Relaxed point defects in WZr3N6 (R3)

Each is one defect in a periodic cell, named by the atoms that it adds and removes. Nearby atoms may have rearranged, and its site needn't be the most stable one. Unless it was free, the lattice is the bulk crystal's, which may come from another functional.

One interstitial N atom (N49W8Zr24, charge +2, atomic moments summing to 0.7 μB), loosely relaxed in r2SCAN:
81
Lattice="-7.0899 -4.0934 5.7903 0 8.1867 5.7903 -7.0899 4.0934 -5.7903" pbc="T T T"
N -8.551 3.181 -2.481
N -5.453 3.205 -2.459
N -7.105 5.801 -2.48
Zr -10.333 4.205 -1.707
Zr -5.577 1.21 -1.643
W -7.143 4.155 -1.418
Zr -12.088 0.892 -1.199
Zr -8.872 1.383 -1.195
Zr -1.788 1.429 -1.161
Zr -3.873 3.894 -1.231
Zr -8.532 7.045 -1.21
Zr -7.295 10.005 -1.208
N -6.723 8.052 -0.71
N -3.83 1.814 -0.572
N -10.681 2.405 -0.641
N -7.047 2.28 -0.431
N -8.572 4.937 -0.399
N -5.531 5.021 -0.39
N -12.276 0.771 0.946
N -9.182 0.778 0.935
N -8.905 7.551 0.896
N -7.371 10.193 0.941
N -1.641 1.315 0.987
N -3.137 3.962 0.973
Zr -2.025 -0.818 1.247
Zr -13.824 2.156 1.205
Zr -5.38 10.943 1.248
W -3.462 2.116 1.488
Zr -7.365 1.834 1.642
W -10.529 2.082 1.553
W -7.055 8.172 1.613
Zr -8.554 -1.117 1.72
Zr -5 4.935 1.656
Zr -8.9 5.512 1.671
Zr -10.829 8.034 1.709
N -5.373 2.708 1.84
N -9.14 3.331 1.861
N -6.73 6.254 1.932
N -3.855 0.024 2.017
N -12.197 3.358 1.985
N -5.244 8.858 1.981
N -10.927 5.991 2.073
N -6.751 -0.106 2.198
N -3.624 6.483 2.291
N -10.576 1.658 3.414
N -3.171 2.231 3.416
N -7.477 8.355 3.434
N -7.418 1.929 3.829
N -2.006 4.898 3.816
N -8.783 5.413 3.826
N -10.248 8.062 3.826
N -8.958 -0.64 3.853
Zr -5.33 2.488 3.945
N -5.005 4.752 3.932
Zr -12.412 2.748 4.107
Zr -9.098 3.307 4.137
Zr -6.818 6.227 4.13
W -7.174 0.002 4.487
W -10.636 6.194 4.521
W -3.375 6.259 4.455
N -6.756 -1.922 4.777
N -12.446 6.806 4.764
N -5.079 7.346 4.85
N -1.978 7.454 4.78
N -5.22 0.643 4.905
N -10.956 4.186 4.878
N -5.963 4.343 4.869
N -5.58 3.576 5.964
N -8.62 3.214 6.229
N -7.494 0.185 6.325
N -3.452 5.762 6.301
N -7.228 5.926 6.306
N -10.311 6.372 6.348
Zr -5.548 1.147 6.998
Zr -10.389 4.202 6.99
Zr -5.348 6.846 6.998
W -7.212 4.208 7.431
Zr -8.861 1.421 7.502
N -6.991 2.372 8.209
N -8.7 4.965 8.329
N -5.57 4.991 8.252

One interstitial Zr atom (N48W8Zr25, charge +4), loosely relaxed in r2SCAN:
81
Lattice="-7.0899 -4.0934 5.7903 0 8.1867 5.7903 -7.0899 4.0934 -5.7903" pbc="T T T"
N -8.589 3.158 -2.471
N -5.524 3.26 -2.47
N -7.152 5.892 -2.47
Zr -5.57 1.279 -1.714
Zr -10.285 4.186 -1.709
Zr -5.414 6.803 -1.697
W -7.095 4.081 -1.308
Zr -12.038 0.878 -1.154
Zr -8.867 1.375 -1.176
Zr -1.826 1.412 -1.158
Zr -3.848 3.904 -1.186
Zr -8.546 6.992 -1.191
Zr -7.399 9.993 -1.151
N -3.826 1.818 -0.619
N -10.691 2.408 -0.613
N -6.746 8.055 -0.605
N -7.044 2.365 -0.379
N -8.622 4.932 -0.389
N -5.599 5.01 -0.387
N -12.289 0.778 0.932
N -9.12 0.758 0.916
N -1.614 1.246 0.925
N -3.18 3.984 0.93
N -8.945 7.541 0.94
N -7.363 10.259 0.927
Zr -2.026 -0.841 1.257
Zr -13.898 2.173 1.255
Zr -5.355 10.944 1.257
W -7.069 8.194 1.442
W -3.538 2.015 1.453
W -10.682 2.077 1.453
Zr -8.562 -1.112 1.709
Zr -7.368 1.859 1.734
Zr -5.018 4.964 1.725
Zr -8.878 5.442 1.73
Zr -1.835 5.427 1.71
Zr -10.862 7.974 1.714
N -5.318 2.617 1.836
N -9.246 3.294 1.84
N -6.695 6.362 1.837
N -3.869 0.078 1.964
N -12.164 3.314 1.955
N -5.219 8.897 1.974
N -6.734 -0.105 2.325
N -10.89 5.891 2.311
N -3.633 6.492 2.321
N -10.704 1.566 3.363
N -3.095 2.226 3.364
N -7.469 8.485 3.373
N -7.343 2.289 3.818
N -5.404 4.764 3.817
N -8.514 5.207 3.816
N -8.931 -0.624 3.869
N -2.08 4.855 3.864
N -10.256 8.049 3.866
Zr -5.054 2.617 3.977
Zr -9.388 3.058 3.983
Zr -6.831 6.601 3.98
W -7.048 -0.136 4.441
W -10.773 6.175 4.443
W -3.443 6.24 4.437
N -6.717 -1.921 4.766
N -12.484 6.782 4.764
N -2.064 7.418 4.764
N -5.203 0.685 4.867
N -10.99 4.169 4.852
N -5.074 7.426 4.863
Zr -7.093 4.097 5.043
N -8.625 3.144 6.216
N -5.515 3.24 6.231
N -7.139 5.89 6.228
N -7.436 0.18 6.331
N -3.527 5.747 6.327
N -10.3 6.346 6.32
Zr -5.566 1.193 6.957
Zr -10.379 4.227 6.951
Zr -5.331 6.865 6.957
W -7.085 4.101 7.745
N -7.058 2.315 8.348
N -8.651 4.953 8.342
N -5.562 5.017 8.352

One interstitial Zr atom (N48W8Zr25, charge +3, atomic moments summing to 0.8 μB), loosely relaxed in r2SCAN:
81
Lattice="-7.0899 -4.0934 5.7903 0 8.1867 5.7903 -7.0899 4.0934 -5.7903" pbc="T T T"
N -8.587 3.159 -2.472
N -5.524 3.263 -2.47
N -7.154 5.895 -2.471
Zr -5.568 1.278 -1.719
Zr -10.285 4.187 -1.71
Zr -5.414 6.803 -1.699
W -7.096 4.078 -1.304
Zr -12.037 0.869 -1.173
Zr -8.868 1.369 -1.174
Zr -1.821 1.415 -1.175
Zr -3.846 3.906 -1.183
Zr -8.548 6.993 -1.192
Zr -7.404 9.997 -1.168
N -3.825 1.819 -0.622
N -10.69 2.406 -0.618
N -6.746 8.056 -0.608
N -7.043 2.365 -0.377
N -8.622 4.933 -0.389
N -5.599 5.011 -0.384
N -12.289 0.779 0.931
N -9.121 0.764 0.917
N -1.614 1.244 0.924
N -3.183 3.978 0.932
N -8.937 7.543 0.942
N -7.362 10.26 0.927
Zr -2.024 -0.838 1.252
Zr -13.899 2.17 1.25
Zr -5.357 10.944 1.253
W -7.079 8.193 1.443
W -3.538 2.019 1.456
W -10.684 2.074 1.453
Zr -8.566 -1.113 1.695
Zr -7.369 1.866 1.744
Zr -5.023 4.961 1.736
Zr -8.874 5.438 1.741
Zr -1.83 5.424 1.696
Zr -10.864 7.98 1.7
N -5.321 2.617 1.831
N -9.244 3.295 1.833
N -6.694 6.361 1.833
N -3.869 0.078 1.964
N -12.161 3.314 1.954
N -5.217 8.9 1.976
N -6.736 -0.093 2.338
N -10.878 5.888 2.323
N -3.643 6.484 2.332
N -10.702 1.568 3.365
N -3.1 2.226 3.367
N -7.466 8.483 3.376
N -7.338 2.303 3.829
N -5.421 4.763 3.829
N -8.504 5.193 3.827
N -8.934 -0.623 3.87
N -2.078 4.852 3.863
N -10.254 8.052 3.863
Zr -5.074 2.616 3.983
Zr -9.378 3.072 3.986
Zr -6.821 6.586 3.986
W -7.043 -0.136 4.437
W -10.774 6.166 4.442
W -3.446 6.242 4.435
N -6.719 -1.922 4.762
N -11.003 4.18 4.841
N -12.482 6.783 4.762
N -2.062 7.416 4.76
N -5.206 0.668 4.856
N -5.057 7.432 4.85
Zr -7.094 4.098 5.154
N -8.692 3.092 6.193
N -5.435 3.208 6.206
N -7.151 5.977 6.203
N -7.433 0.172 6.334
N -3.522 5.751 6.329
N -10.304 6.348 6.322
Zr -5.562 1.193 6.959
Zr -10.383 4.222 6.956
Zr -5.334 6.87 6.961
W -7.088 4.1 7.78
N -7.042 2.275 8.335
N -8.693 4.958 8.33
N -5.535 5.049 8.336

One interstitial W atom (N48W9Zr24, charge +6), loosely relaxed in r2SCAN:
81
Lattice="-7.0899 -4.0934 5.7903 0 8.1867 5.7903 -7.0899 4.0934 -5.7903" pbc="T T T"
N -8.716 3.116 -2.453
N -7.145 5.77 -2.458
N -5.565 3.242 -2.437
Zr -5.598 1.201 -1.636
Zr -10.326 4.217 -1.601
Zr -5.398 6.816 -1.634
W -6.992 4.111 -1.396
Zr -8.865 1.413 -1.231
Zr -3.799 3.925 -1.163
Zr -8.535 6.988 -1.162
Zr -7.333 10.015 -1.179
Zr -12.023 0.819 -1.115
Zr -1.841 1.365 -1.14
N -6.752 8.062 -0.66
N -3.821 1.83 -0.602
N -10.691 2.416 -0.507
N -7.063 2.275 -0.403
N -8.676 4.943 -0.403
N -5.636 4.971 -0.376
N -3.244 4.027 0.91
N -7.374 10.234 0.949
N -9.129 0.729 0.992
N -12.223 0.75 1.02
N -1.653 1.299 0.987
N -8.907 7.574 0.954
Zr -2.014 -0.876 1.284
Zr -13.819 2.092 1.301
Zr -5.406 10.908 1.259
W -10.505 1.914 1.495
W -3.515 1.916 1.492
Zr -7.344 1.939 1.649
Zr -8.826 5.491 1.637
W -7.088 8.145 1.612
Zr -8.557 -1.2 1.727
Zr -5.043 4.959 1.705
N -9.138 3.286 1.822
Zr -10.789 8.014 1.795
N -3.923 0.12 1.95
N -5.372 2.726 1.912
Zr -1.977 5.285 1.925
N -6.736 6.282 1.893
N -5.231 8.885 2.018
N -12.291 3.267 2.109
N -10.816 5.976 2.185
N -6.707 -0.138 2.338
N -3.609 6.509 2.374
N -10.631 1.658 3.449
N -3.115 2.25 3.388
N -7.456 8.348 3.449
N -7.41 2.272 3.803
N -10.248 8.099 3.845
N -8.871 -0.665 3.865
N -5.203 4.886 3.857
N -8.789 5.431 3.859
Zr -5.051 2.85 3.981
Zr -9.36 3.384 3.955
N -2.115 4.84 3.971
Zr -6.809 6.233 4.143
W -6.941 -0.294 4.233
W -3.477 6.231 4.477
W -10.613 6.167 4.566
N -6.721 -2.024 4.818
N -12.449 6.813 4.79
N -2.069 7.413 4.795
N -5.322 0.75 4.904
N -11.057 4.264 4.904
N -5.11 7.402 4.925
W -7.298 2.161 5.644
N -8.857 3.024 6.128
N -5.778 3.206 6.138
N -7.505 0.36 6.244
N -7.128 5.805 6.301
N -3.52 5.761 6.399
N -10.284 6.372 6.394
Zr -10.435 4.207 7.049
Zr -5.292 6.838 6.953
Zr -5.378 1.051 7.271
W -7.028 4.268 7.563
N -7.093 2.317 8.203
N -8.672 4.912 8.316
N -5.544 5.008 8.363

One interstitial W atom (N48W9Zr24, charge +5, atomic moments summing to 0.8 μB), loosely relaxed in r2SCAN:
81
Lattice="-7.0899 -4.0934 5.7903 0 8.1867 5.7903 -7.0899 4.0934 -5.7903" pbc="T T T"
N -7.149 5.781 -2.46
N -8.709 3.128 -2.447
N -5.581 3.244 -2.447
Zr -5.603 1.198 -1.645
Zr -10.34 4.224 -1.593
Zr -5.392 6.811 -1.643
W -6.999 4.093 -1.407
Zr -1.849 1.348 -1.159
Zr -8.876 1.413 -1.221
Zr -3.809 3.92 -1.16
Zr -8.531 6.984 -1.16
Zr -7.327 10.019 -1.197
Zr -12.026 0.82 -1.119
N -6.749 8.063 -0.666
N -3.824 1.825 -0.616
N -10.694 2.422 -0.51
N -7.066 2.285 -0.395
N -8.698 4.954 -0.395
N -5.64 4.967 -0.379
N -3.252 4.023 0.903
N -7.374 10.23 0.939
N -12.228 0.746 1.016
N -9.133 0.735 0.99
N -1.658 1.287 0.974
N -8.919 7.575 0.957
Zr -5.396 10.905 1.239
Zr -2.014 -0.878 1.284
Zr -13.838 2.109 1.29
W -10.518 1.924 1.514
W -3.525 1.922 1.501
W -7.096 8.152 1.602
Zr -8.561 -1.202 1.722
Zr -7.348 1.938 1.674
Zr -5.049 4.963 1.7
Zr -8.838 5.494 1.654
N -9.142 3.289 1.837
Zr -10.822 8.012 1.776
N -5.371 2.727 1.908
Zr -1.969 5.276 1.911
N -6.741 6.287 1.892
N -3.92 0.12 1.961
N -5.23 8.884 2.011
N -12.248 3.242 2.098
N -10.814 5.972 2.244
N -6.715 -0.113 2.343
N -3.612 6.509 2.373
N -3.109 2.258 3.378
N -7.461 8.36 3.441
N -10.622 1.644 3.464
N -7.374 2.309 3.828
N -10.252 8.111 3.838
N -8.887 -0.672 3.863
N -5.199 4.901 3.856
N -8.769 5.424 3.875
Zr -5.055 2.862 3.993
Zr -9.328 3.363 3.983
N -2.122 4.839 3.973
Zr -6.801 6.249 4.143
W -6.987 -0.304 4.263
W -10.607 6.154 4.538
W -3.474 6.221 4.471
N -6.722 -2.032 4.82
N -12.454 6.814 4.784
N -2.06 7.405 4.791
N -11.052 4.258 4.891
N -5.111 7.416 4.93
N -5.321 0.806 4.96
W -7.239 2.128 5.702
N -8.864 2.975 6.129
N -5.726 3.266 6.15
N -7.52 0.283 6.258
N -7.124 5.831 6.293
N -3.522 5.772 6.402
N -10.285 6.371 6.376
Zr -10.418 4.2 7.038
Zr -5.296 6.861 6.957
Zr -5.357 1.038 7.253
W -7.013 4.28 7.537
N -7.081 2.263 8.145
N -8.69 4.913 8.294
N -5.545 5.015 8.366

N in place of one Zr atom (N49W8Zr23, charge +1), loosely relaxed in r2SCAN:
80
Lattice="-7.0899 -4.0934 5.7903 0 8.1867 5.7903 -7.0899 4.0934 -5.7903" pbc="T T T"
N -8.473 3.167 -2.509
N -5.463 3.213 -2.487
N -7.12 5.852 -2.525
Zr -5.582 1.234 -1.624
W -7.207 4.163 -1.556
Zr -5.352 6.852 -1.604
Zr -8.768 1.415 -1.282
Zr -1.837 1.301 -1.179
Zr -3.903 3.888 -1.15
Zr -8.603 6.914 -1.18
Zr -7.414 10.024 -1.153
N -10.748 2.675 -0.953
N -3.78 1.824 -0.681
N -6.79 8.02 -0.584
N -7.018 2.223 -0.408
N -5.47 5.123 -0.43
N -8.356 4.912 -0.296
N -9.077 7.39 0.837
N -9.172 0.824 0.874
N -12.117 0.866 0.895
N -3.193 4.069 0.905
N -1.64 1.362 1.009
N -7.415 10.135 1.035
Zr -13.803 2.264 1.145
Zr -2.124 -0.833 1.289
W -6.973 8.273 1.488
W -3.44 1.979 1.589
Zr -5.032 4.907 1.634
N -4 0.211 1.745
Zr -7.338 1.887 1.678
Zr -8.791 5.49 1.66
W -10.569 2.039 1.762
N -5.44 2.828 1.921
N -9.101 3.296 1.944
N -6.769 6.228 1.933
N -5.232 8.801 1.925
N -12.067 3.326 1.994
N -6.765 -0.185 2.341
N -10.948 5.883 2.424
N -3.565 6.584 2.395
N -3.217 2.358 3.396
N -7.48 8.379 3.418
N -10.516 1.645 3.535
N -9.02 -0.647 3.755
N -7.309 1.926 3.921
N -5.083 4.87 3.903
N -2.098 4.852 3.855
N -8.747 5.46 3.93
N -10.325 8.108 3.872
Zr -5.225 2.811 4.071
Zr -6.731 6.315 4.07
W -7.344 -0.094 4.212
Zr -9.06 3.275 4.202
W -3.473 6.158 4.22
W -10.558 6.116 4.251
Zr -12.214 8.842 4.551
N -6.791 -1.941 4.744
N -4.156 -0.358 4.83
N -12.564 6.853 4.836
N -4.795 0.617 4.928
N -10.933 4.176 4.87
N -5.097 7.414 4.874
N -2.005 7.383 4.856
N -8.647 3.121 6.234
N -5.491 3.157 6.234
N -7.151 5.826 6.18
N -7.318 0.202 6.297
N -10.374 6.347 6.44
N -3.491 5.804 6.54
Zr -5.276 6.845 6.938
Zr -10.33 4.277 6.967
Zr -12.385 6.877 7.046
Zr -5.695 1.295 7.191
W -7.087 4.221 7.291
Zr -8.86 1.332 7.429
Zr -3.808 3.934 7.442
Zr -8.62 7.01 7.354
N -7.077 2.28 8.335
N -8.612 4.963 8.264
N -5.644 4.982 8.258

N in place of one Zr atom (N49W8Zr23, charge +3), loosely relaxed in r2SCAN:
80
Lattice="-7.0899 -4.0934 5.7903 0 8.1867 5.7903 -7.0899 4.0934 -5.7903" pbc="T T T"
N -8.701 3.04 -2.606
N -5.541 3.298 -2.471
N -7.103 5.919 -2.424
Zr -10.289 4.233 -1.72
Zr -5.621 1.217 -1.621
W -6.899 4.157 -1.362
Zr -8.625 6.921 -1.292
Zr -12.1 0.882 -1.207
Zr -8.903 1.413 -1.214
Zr -3.74 3.928 -1.184
N -6.769 8.447 -0.925
N -3.903 1.875 -0.53
N -10.677 2.454 -0.541
N -8.671 4.937 -0.45
N -7.062 2.328 -0.437
N -5.588 5.003 -0.351
N -7.106 9.417 -0.366
N -7.417 10.267 0.389
N -12.296 0.776 0.938
N -1.613 1.258 0.919
N -3.141 3.995 0.95
N -8.813 7.558 0.921
N -9.168 0.76 0.955
Zr -2.188 -0.767 1.194
Zr -13.889 2.162 1.209
W -10.497 2.11 1.441
W -3.663 2.079 1.421
Zr -8.564 -1.187 1.736
Zr -7.354 1.805 1.715
Zr -4.932 4.95 1.744
Zr -8.896 5.411 1.681
Zr -10.892 8.018 1.684
Zr -1.772 5.482 1.766
N -3.911 0.135 1.944
N -5.387 2.708 1.88
N -9.092 3.283 1.863
W -7.126 7.938 1.862
N -5.444 8.916 1.936
N -12.151 3.327 1.97
N -6.729 6.177 1.961
N -3.632 6.508 2.227
N -6.765 -0.126 2.3
N -10.861 5.918 2.309
N -10.59 1.668 3.454
N -3.224 2.276 3.471
N -7.468 8.209 3.636
N -9 -0.712 3.809
N -2.203 4.844 3.84
N -8.664 5.281 3.829
N -10.231 8.095 3.838
N -7.352 2.01 3.869
N -5.179 4.846 3.872
Zr -12.263 2.767 3.979
Zr -5.338 2.74 4.148
Zr -9.093 3.244 4.167
Zr -6.818 6.141 4.294
W -3.509 6.024 4.441
W -10.725 6.232 4.385
W -6.97 0.017 4.49
Zr -8.852 -2.69 4.577
N -2.562 7.619 4.668
N -6.725 -1.898 4.769
N -12.375 6.873 4.764
N -5.2 0.646 4.876
N -10.987 4.174 4.89
N -5.175 7.458 5.003
N -8.604 3.157 6.24
N -5.471 3.211 6.233
N -7.446 0.208 6.334
N -7.164 5.912 6.305
N -3.506 5.726 6.356
N -10.331 6.361 6.383
Zr -5.559 1.197 7.046
Zr -10.325 4.188 6.984
Zr -12.276 6.91 6.963
Zr -5.398 6.829 7.06
W -7.047 3.944 7.433
N -7.004 2.306 8.267
N -8.595 4.894 8.301
N -5.544 4.957 8.29

N in place of one Zr atom (N49W8Zr23, charge -1), loosely relaxed in r2SCAN:
80
Lattice="-7.0899 -4.0934 5.7903 0 8.1867 5.7903 -7.0899 4.0934 -5.7903" pbc="T T T"
N -8.531 3.171 -2.555
N -5.519 3.247 -2.481
N -7.143 6.015 -2.438
Zr -5.565 1.185 -1.639
W -7.091 4.067 -1.36
Zr -12.074 0.886 -1.214
Zr -8.92 1.387 -1.157
Zr -1.786 1.383 -1.195
Zr -3.818 3.888 -1.198
Zr -8.589 7.061 -1.234
N -10.69 2.435 -0.664
N -3.831 1.834 -0.598
N -6.743 8.261 -0.583
N -7.133 9.514 -0.56
N -7.06 2.379 -0.387
N -8.626 4.948 -0.442
N -5.56 5.027 -0.423
N -7.358 9.965 0.707
N -12.289 0.763 0.946
N -9.138 0.759 0.914
N -1.552 1.214 0.916
N -3.148 3.968 0.97
N -8.91 7.522 0.951
Zr -13.876 2.153 1.231
Zr -5.336 10.93 1.199
W -3.631 2.075 1.527
W -10.612 2.114 1.58
Zr -8.531 -1.185 1.678
Zr -7.394 1.794 1.727
Zr -4.957 4.972 1.704
Zr -8.901 5.457 1.716
Zr -10.909 7.998 1.691
N -5.38 2.655 1.838
N -9.161 3.303 1.849
Zr -1.785 5.469 1.808
W -7.084 8.046 1.756
N -3.829 0.077 1.949
N -6.723 6.224 1.875
N -12.124 3.319 1.959
N -5.27 8.87 2.04
N -3.623 6.512 2.237
N -6.739 -0.123 2.261
N -10.913 5.912 2.295
N -10.622 1.645 3.43
N -3.207 2.266 3.428
N -7.48 8.325 3.542
N -8.941 -0.634 3.848
N -7.377 2.055 3.843
N -5.241 4.818 3.806
N -2.226 4.817 3.816
N -8.676 5.298 3.812
N -10.243 8.091 3.84
Zr -3.222 0.144 4.05
Zr -5.374 2.739 4.134
Zr -12.406 2.757 4.1
Zr -9.109 3.296 4.148
Zr -6.772 6.184 4.201
W -10.774 6.205 4.447
W -7.071 -0.035 4.501
W -3.444 6.144 4.458
N -2.261 7.506 4.739
N -6.719 -1.888 4.767
N -12.427 6.868 4.764
N -5.217 0.673 4.876
N -11.005 4.182 4.885
N -5.146 7.417 4.932
N -8.618 3.182 6.225
N -5.479 3.23 6.207
N -7.157 5.917 6.24
N -3.489 5.733 6.348
N -7.46 0.193 6.353
N -10.365 6.366 6.38
Zr -2.043 7.354 6.937
Zr -5.577 1.242 7.015
Zr -10.315 4.222 7.01
Zr -5.367 6.837 6.986
W -7.09 4 7.413
N -7.021 2.342 8.229
N -8.629 4.944 8.29
N -5.563 4.987 8.284

N in place of one Zr atom (N49W8Zr23, charge -3), loosely relaxed in r2SCAN:
80
Lattice="-7.0899 -4.0934 5.7903 0 8.1867 5.7903 -7.0899 4.0934 -5.7903" pbc="T T T"
N -8.469 3.165 -2.487
N -5.432 3.186 -2.471
N -7.141 5.841 -2.498
Zr -5.572 1.262 -1.596
W -7.203 4.184 -1.503
Zr -8.788 1.445 -1.295
Zr -12.139 0.855 -1.151
Zr -3.839 3.966 -1.218
Zr -8.628 6.928 -1.187
Zr -7.398 10.08 -1.152
N -3.754 1.872 -0.649
N -6.771 8.008 -0.531
N -7.017 2.208 -0.373
N -10.75 2.759 -0.405
N -5.495 5.083 -0.435
N -8.353 4.921 -0.272
N -9.115 7.384 0.811
N -9.194 0.809 0.889
N -3.224 4.112 0.884
N -12.216 0.809 0.989
N -1.641 1.35 1.047
N -7.404 10.129 1.043
Zr -13.839 2.227 1.183
Zr -2.12 -0.855 1.285
W -10.493 2.082 1.393
W -6.911 8.254 1.437
W -3.395 1.958 1.478
N -4.023 0.259 1.625
Zr -5.047 4.881 1.629
Zr -7.331 1.904 1.699
Zr -8.806 5.494 1.698
Zr -10.884 8.044 1.719
N -5.2 8.794 1.918
N -5.491 2.854 1.978
N -8.937 3.341 1.987
N -12.22 3.378 2.036
N -6.771 6.226 1.961
N -6.753 -0.155 2.297
N -10.993 5.908 2.411
N -3.584 6.608 2.389
N -3.192 2.355 3.374
N -10.556 1.745 3.5
N -7.433 8.374 3.473
N -8.926 -0.666 3.779
N -2.032 4.876 3.818
N -10.311 8.201 3.81
N -4.996 4.844 3.928
N -8.786 5.537 3.942
N -7.353 1.913 3.978
Zr -5.139 2.647 4.054
Zr -12.39 2.73 4.106
Zr -9.178 3.227 4.131
Zr -6.749 6.358 4.118
W -3.545 6.14 4.182
W -7.198 0.036 4.285
W -10.597 6.112 4.262
N -4.262 -0.64 4.449
Zr -8.858 -2.763 4.559
N -6.814 -2.028 4.833
N -5.136 0.413 4.847
N -11 4.247 4.838
N -12.566 6.936 4.828
N -5.037 7.405 4.875
N -1.952 7.377 4.892
N -8.686 3.113 6.198
N -5.547 3.194 6.164
N -7.107 5.846 6.186
N -7.456 0.169 6.357
N -10.347 6.397 6.43
N -3.488 5.814 6.641
Zr -5.631 1.11 7.009
Zr -10.27 4.317 6.984
Zr -5.314 6.826 6.997
Zr -12.375 6.901 7.018
W -6.943 4.018 7.237
Zr -8.86 1.341 7.437
Zr -8.559 6.941 7.456
N -7.04 2.317 8.268
N -5.683 4.928 8.292
N -8.686 4.97 8.262

N in place of one Zr atom (N49W8Zr23, charge -5), loosely relaxed in r2SCAN:
80
Lattice="-7.0899 -4.0934 5.7903 0 8.1867 5.7903 -7.0899 4.0934 -5.7903" pbc="T T T"
N -5.499 3.148 -2.457
N -8.611 3.158 -2.46
N -7.133 5.779 -2.536
W -7.158 4.223 -1.491
Zr -7.335 10.081 -1.251
Zr -8.836 1.344 -1.192
Zr -1.753 1.289 -1.233
Zr -3.928 3.91 -1.213
Zr -8.588 7.086 -1.182
N -6.752 8.027 -0.654
N -3.889 1.791 -0.527
N -10.654 2.459 -0.515
N -7.052 2.098 -0.377
N -8.578 4.907 -0.39
N -5.623 4.969 -0.401
N -9.03 7.439 0.857
N -7.333 10.231 0.93
N -12.158 0.796 1.029
N -9.213 0.774 1.046
N -1.696 1.38 1.04
N -3.227 3.962 0.959
Zr -5.346 10.904 1.177
W -10.639 1.998 1.34
W -3.441 2.078 1.349
W -6.989 8.121 1.521
Zr -7.391 1.909 1.697
Zr -8.772 5.485 1.718
Zr -5.053 4.971 1.781
N -6.761 6.251 1.814
N -9.025 3.321 1.945
N -5.215 8.799 1.936
N -3.904 0.027 1.957
N -5.515 2.826 1.973
N -12.198 3.341 2.034
N -10.944 5.91 2.349
N -3.58 6.507 2.28
N -6.697 -0.217 2.414
N -7.588 8.618 3.19
N -3.228 2.217 3.473
N -10.595 1.664 3.584
N -1.907 4.832 3.717
N -8.978 -0.667 3.839
N -10.283 8.106 3.817
N -7.462 1.897 3.932
N -4.839 4.752 3.914
N -8.807 5.422 3.897
Zr -3.299 0.183 4.028
Zr -5.263 2.689 4.085
Zr -12.397 2.752 4.108
Zr -9.22 3.214 4.114
Zr -5.699 9.314 4.09
W -7.206 0.029 4.245
W -10.458 6.111 4.267
W -3.643 6.135 4.312
Zr -12.158 8.974 4.544
N -6.831 -2.092 4.837
N -12.541 6.971 4.819
N -1.847 7.417 4.844
N -4.781 7.489 4.75
N -5.2 0.665 4.88
N -10.998 4.186 4.862
N -7.235 7.028 5.7
N -7.146 5.769 6.055
N -8.618 3.174 6.178
N -5.486 3.24 6.189
N -3.472 5.74 6.348
N -7.445 0.116 6.392
N -10.322 6.354 6.366
Zr -6.785 -1.826 6.946
Zr -5.298 6.874 6.893
Zr -5.63 1.184 7
Zr -10.305 4.248 6.991
Zr -2.033 7.236 6.963
W -7.041 4.188 7.064
Zr -8.583 6.938 7.432
Zr -8.799 1.366 7.5
Zr -3.841 3.917 7.474
N -7.014 2.311 8.207
N -5.551 5.073 8.236
N -8.68 4.957 8.27

N in place of one Zr atom (N49W8Zr23, charge +2, atomic moments summing to 0.7 μB), loosely relaxed in r2SCAN:
80
Lattice="-7.0899 -4.0934 5.7903 0 8.1867 5.7903 -7.0899 4.0934 -5.7903" pbc="T T T"
N -8.464 3.159 -2.504
N -5.452 3.199 -2.465
N -7.115 5.844 -2.545
Zr -5.607 1.226 -1.615
W -7.192 4.166 -1.565
Zr -5.347 6.861 -1.608
Zr -8.779 1.411 -1.283
Zr -1.795 1.279 -1.224
Zr -8.584 6.915 -1.158
Zr -7.413 10.017 -1.164
Zr -3.909 3.911 -1.145
N -10.751 2.69 -0.974
N -3.772 1.82 -0.619
N -6.789 8.02 -0.585
N -7.019 2.203 -0.41
N -5.476 5.137 -0.442
N -8.346 4.906 -0.302
N -9.086 7.382 0.838
N -9.182 0.825 0.87
N -12.112 0.863 0.894
N -3.206 4.064 0.903
N -1.635 1.359 0.992
N -7.415 10.119 1.042
Zr -13.78 2.267 1.15
Zr -2.103 -0.873 1.302
W -3.393 1.954 1.395
W -6.964 8.275 1.494
Zr -5.06 4.91 1.642
Zr -7.351 1.901 1.675
Zr -8.783 5.484 1.662
Zr -10.895 8.03 1.663
N -3.993 0.265 1.794
W -10.562 2.031 1.758
N -5.519 2.898 1.943
N -9.098 3.295 1.947
N -6.784 6.228 1.94
N -5.233 8.792 1.932
N -12.062 3.327 1.992
N -6.758 -0.199 2.356
N -10.949 5.88 2.429
N -3.559 6.59 2.394
N -3.21 2.437 3.355
N -7.472 8.376 3.43
N -10.514 1.64 3.535
N -9.03 -0.667 3.753
N -7.328 1.904 3.937
N -2.125 4.825 3.852
N -5.075 4.889 3.925
N -8.746 5.466 3.942
N -10.32 8.099 3.877
Zr -5.263 2.825 4.056
Zr -6.742 6.334 4.085
W -7.355 -0.098 4.205
Zr -9.06 3.267 4.209
W -10.55 6.105 4.236
W -3.483 6.165 4.194
Zr -12.212 8.835 4.555
N -6.811 -1.957 4.737
N -4.152 -0.344 4.82
N -12.578 6.857 4.84
N -4.748 0.659 4.907
N -10.933 4.189 4.864
N -5.068 7.421 4.905
N -2.007 7.365 4.859
N -8.653 3.107 6.236
N -5.517 3.166 6.234
N -7.14 5.831 6.18
N -7.314 0.188 6.295
N -10.388 6.352 6.461
N -3.485 5.828 6.632
Zr -10.327 4.278 6.965
Zr -5.29 6.85 6.967
Zr -12.374 6.877 7.042
Zr -5.693 1.286 7.187
W -7.065 4.21 7.267
Zr -8.851 1.322 7.418
Zr -8.631 7.008 7.354
N -7.079 2.257 8.332
N -8.614 4.952 8.254
N -5.66 4.972 8.267
